Relaxed structures: Im-3m V(110) on Im-3m Fe(110)

1 cell of V(110) on 1 of Fe(110), with [1-11] along [1-1-1]; the film is strained by −4.2% and −4.2% in the plane and +5.5% along its normal. The learned potential PET-MAD placed the film on the substrate, for up to three pairs of terminations. DFT then relaxed up to 6 Å on each side of the interface, with the rest of the substrate held and the rest of the film rigid, and the same atoms of each slab alone.

The slab of Im-3m Fe(110) alone (Fe6), relaxed in r2SCAN+rVV10:
6
Lattice="2.4725 0 0 -0.8242 2.3311 0 0 0 24" pbc="T T F"
Fe 0.824 1.166 6.953
Fe 0 0 8.972
Fe 0.824 1.166 10.991
Fe 0 0 13.011
Fe 0.824 1.166 15.03
Fe 0 0 17.029
